Relaxed surfaces of Er2HfS5 (Pnma)

Miller indices refer to the conventional cell with roughly a = 11.5 Å, b = 7.7 Å, c = 7.2 Å. A slab's termination, or an adsorbate's site, needn't be the most stable one. Unless it was free, the lattice is the bulk crystal's, which may come from another functional.

A (001) slab (16 Er, 8 Hf and 40 S atoms), relaxed in r2SCAN+rVV10:
64
Lattice="7.6313 0 0 0 11.4388 0 0 0 28.7837" pbc="T T F"
S 5.723 2.34 7.553
S 0.104 10.217 7.687
S 3.711 10.217 7.687
S 1.908 2.197 7.825
S 5.723 5.899 8.349
Hf 5.723 0.005 8.539
S 1.908 5.857 8.541
Er 3.851 7.728 8.937
Er 7.596 7.728 8.937
Er 3.838 3.568 9.018
Er 7.609 3.568 9.018
Hf 1.908 0.078 9.269
S 4.054 1.049 10.17
S 7.393 1.049 10.17
S 1.908 9.077 10.335
S 5.723 9.339 10.293
S 1.908 3.507 11.136
S 5.723 3.651 11.348
S 4.031 6.715 11.413
S 7.416 6.715 11.413
S 1.908 0.065 12.192
Hf 1.908 5.79 12.263
Er 0.019 9.415 12.388
Er 3.796 9.415 12.388
Er 3.821 2.073 12.693
Er 7.626 2.073 12.693
S 5.723 11.436 12.96
Hf 5.723 5.648 13.14
S 0.259 4.613 13.816
S 3.557 4.613 13.816
S 1.908 7.825 13.865
S 5.723 8.092 13.921
S 1.908 2.105 14.919
S 5.723 2.372 14.862
S 0.259 10.333 14.968
S 3.557 10.333 14.968
Hf 5.723 11.367 15.644
S 5.723 5.717 15.823
Er 3.821 7.793 16.091
Er 7.626 7.793 16.091
Er 0.019 3.696 16.396
Er 3.796 3.696 16.396
Hf 1.908 0.07 16.521
S 1.908 5.784 16.592
S 4.031 0.995 17.371
S 7.416 0.995 17.371
S 5.723 9.37 17.436
S 1.908 9.226 17.648
S 1.908 3.358 18.449
S 5.723 3.619 18.491
S 4.054 6.768 18.614
S 7.393 6.768 18.614
Hf 1.908 5.798 19.515
Er 3.851 2.008 19.847
Er 7.596 2.008 19.847
Er 3.838 9.287 19.765
Er 7.609 9.287 19.765
S 1.908 0.137 20.243
Hf 5.723 5.725 20.245
S 5.723 0.18 20.435
S 1.908 7.916 20.959
S 0.104 4.497 21.097
S 3.711 4.497 21.097
S 5.723 8.06 21.23

A (011) slab (16 Er, 8 Hf and 40 S atoms), relaxed in r2SCAN+rVV10:
64
Lattice="10.4733 0 0 0 11.4388 0 0 0 25.4845" pbc="T T F"
S 6.561 0.935 8.018
Er 2.063 2.303 8.009
Er 7.299 3.416 8.009
S 1.325 4.785 8.018
S 9.712 2.158 8.05
S 4.475 3.562 8.05
S 5.405 6.812 8.898
S 0.169 10.347 8.898
S 3.351 0.046 8.967
S 8.587 5.673 8.967
Hf 8.456 0.104 9.367
Hf 3.219 5.616 9.367
S 2.546 8.064 9.725
S 7.783 9.094 9.725
Er 10.179 7.786 10.04
Er 4.942 9.372 10.04
Er 4.843 1.94 10.278
Er 10.079 3.78 10.278
S 2.029 2.381 10.577
S 7.265 3.338 10.577
Hf 6.643 5.848 10.898
Hf 1.406 11.31 10.898
S 6.577 0.063 11.226
S 9.619 1.136 11.249
S 4.382 4.583 11.249
S 1.341 5.656 11.226
S 8.658 6.747 12.062
S 3.422 10.411 12.062
S 5.452 7.786 12.23
S 0.215 9.372 12.23
Er 2.523 7.767 12.494
Er 7.76 9.391 12.494
Er 7.627 2.047 12.99
Er 2.39 3.672 12.99
S 4.697 2.067 13.254
S 9.934 3.653 13.254
S 1.491 1.027 13.423
S 6.728 4.692 13.423
S 0.531 6.856 14.236
S 5.767 10.303 14.236
S 3.572 5.783 14.258
S 8.809 11.376 14.258
Hf 3.507 0.129 14.586
Hf 8.743 5.591 14.586
S 8.121 8.101 14.907
S 2.884 9.057 14.907
Er 5.307 7.659 15.206
Er 0.07 9.499 15.206
Er 10.444 2.066 15.444
Er 5.207 3.653 15.444
S 7.603 2.345 15.76
S 2.367 3.374 15.76
Hf 1.694 5.823 16.118
Hf 6.93 11.335 16.118
S 6.799 5.765 16.517
S 1.562 11.393 16.517
S 4.744 1.092 16.586
S 9.981 4.627 16.586
S 0.438 7.877 17.434
S 5.674 9.281 17.434
S 3.588 6.654 17.466
Er 8.087 8.022 17.475
Er 2.85 9.136 17.475
S 8.825 10.504 17.466

A (103) slab (40 Er, 20 Hf and 100 S atoms), relaxed in r2SCAN+rVV10 with the first 64 atoms held:
160
Lattice="7.6313 0 0 0 35.0582 0 0 0 27.8268" pbc="T T F"
Hf 5.723 5.43 12.333
S 1.908 14.743 12.321
Er 0.021 9.224 12.415
Er 3.794 9.224 12.415
Hf 1.908 23.073 12.357
S 5.723 15.019 12.537
S 1.908 11.302 12.634
S 5.723 20.853 12.579
S 5.723 28.769 12.621
S 0.28 4.296 12.72
S 3.535 4.296 12.72
S 1.908 20.513 12.666
Er 0.021 26.691 12.71
Er 3.794 26.691 12.71
S 0.28 33.495 12.797
S 3.535 33.495 12.797
S 4.096 18.097 13.243
S 7.351 18.097 13.243
S 4.096 23.957 13.165
S 7.351 23.957 13.165
S 5.723 1.88 13.296
S 5.723 11.092 13.329
S 1.908 28.683 13.342
Er 3.837 30.761 13.253
Er 7.61 30.761 13.253
S 1.908 1.541 13.384
S 1.908 7.375 13.426
Er 3.837 13.17 13.548
Er 7.61 13.17 13.548
S 5.723 7.651 13.642
Hf 1.908 16.964 13.63
Hf 5.723 34.379 13.606
Hf 5.723 16.627 14.673
S 1.908 25.939 14.661
Hf 1.908 34.27 14.697
Er 0.021 20.421 14.755
Er 3.794 20.421 14.755
S 5.723 26.216 14.877
S 5.723 32.05 14.919
S 5.723 4.907 14.962
S 1.908 22.499 14.975
S 1.908 31.71 15.007
Er 0.021 2.83 15.051
Er 3.794 2.83 15.051
S 0.28 9.634 15.138
S 3.535 9.634 15.138
S 0.28 15.493 15.06
S 3.535 15.493 15.06
S 4.096 0.095 15.506
S 7.351 0.095 15.506
Er 3.837 6.899 15.593
Er 7.61 6.899 15.593
S 5.723 13.077 15.637
S 4.096 29.294 15.583
S 7.351 29.294 15.583
S 1.908 4.822 15.682
S 1.908 12.737 15.724
S 5.723 22.289 15.669
S 1.908 18.572 15.766
Hf 5.723 10.517 15.947
Er 3.837 24.367 15.888
Er 7.61 24.367 15.888
S 5.723 18.848 15.982
Hf 1.908 28.161 15.97
S 1.908 7.542 7.363
S 1.908 27.602 7.566
S 1.908 24.085 7.72
S 0.135 11.252 7.892
S 3.68 11.252 7.892
S 5.723 27.683 7.879
Er 0.053 22.158 8.044
Er 3.763 22.158 8.044
S 5.723 24.057 7.99
S 3.926 30.983 8.432
S 7.521 30.983 8.432
S 5.723 14.569 8.534
S 1.908 20.289 8.49
Er 0.14 8.707 8.697
Er 3.675 8.707 8.697
S 5.723 20.495 8.705
S 1.908 14.435 8.792
Er 0.028 26.115 8.804
Er 3.787 26.115 8.804
Hf 5.723 12.148 9.028
Hf 1.908 29.617 9.03
Hf 1.908 12.124 9.756
Hf 5.723 29.377 9.753
S 1.908 3.535 9.879
S 1.908 34.972 9.932
S 5.723 17.579 10.169
Er 0.069 33.063 10.189
Er 3.747 33.063 10.189
S 5.723 3.654 10.275
S 5.723 9.682 10.274
Er 3.873 15.388 10.326
Er 7.574 15.388 10.326
S 1.908 9.515 10.358
S 0.246 28.282 10.449
S 3.569 28.282 10.449
S 0.26 22.377 10.533
S 3.556 22.377 10.533
S 5.723 34.987 10.596
S 4.01 6.823 10.695
S 7.437 6.823 10.695
S 1.908 17.525 10.789
Er 3.88 19.484 10.78
Er 7.567 19.484 10.78
S 4.073 12.724 10.864
S 7.374 12.724 10.864
S 5.723 25.681 10.884
S 1.908 25.462 11.035
Er 0.013 2.118 11.128
Er 3.802 2.118 11.128
S 1.908 31.248 11.175
Hf 1.908 5.621 11.297
S 5.723 31.52 11.289
Hf 5.723 23.167 11.389
S 1.908 1.945 16.941
S 5.723 2.201 17.041
S 5.723 8.122 17.017
Hf 1.908 10.309 16.971
Hf 5.723 27.989 17.018
Er 3.833 31.446 17.166
Er 7.614 31.446 17.166
S 1.908 7.874 17.347
Er 0.076 13.983 17.268
Er 3.74 13.983 17.268
S 0.245 20.817 17.447
S 3.57 20.817 17.447
S 0.187 26.73 17.581
S 3.628 26.73 17.581
S 5.723 15.966 17.663
S 1.908 33.571 17.794
S 5.723 24.036 17.947
S 3.953 11.385 17.985
S 7.494 11.385 17.985
Er 0.041 18.097 17.964
Er 3.775 18.097 17.964
S 1.908 23.872 18.018
S 1.908 29.894 18.02
Er 3.865 0.379 18.119
Er 7.582 0.379 18.119
S 3.991 5.288 18.209
S 7.456 5.288 18.209
S 1.908 15.721 18.249
Hf 1.908 3.997 18.315
S 5.723 30.021 18.447
S 5.723 33.559 18.35
Hf 5.723 21.407 18.586
Hf 5.723 3.658 18.962
Hf 1.908 21.365 19.267
S 5.723 19.094 19.508
Er 3.955 24.844 19.602
Er 7.491 24.844 19.602
S 1.908 18.93 19.73
S 0.113 2.404 19.834
S 3.703 2.404 19.834
S 3.94 22.297 20.414
S 7.507 22.297 20.414
S 5.723 26.021 20.924
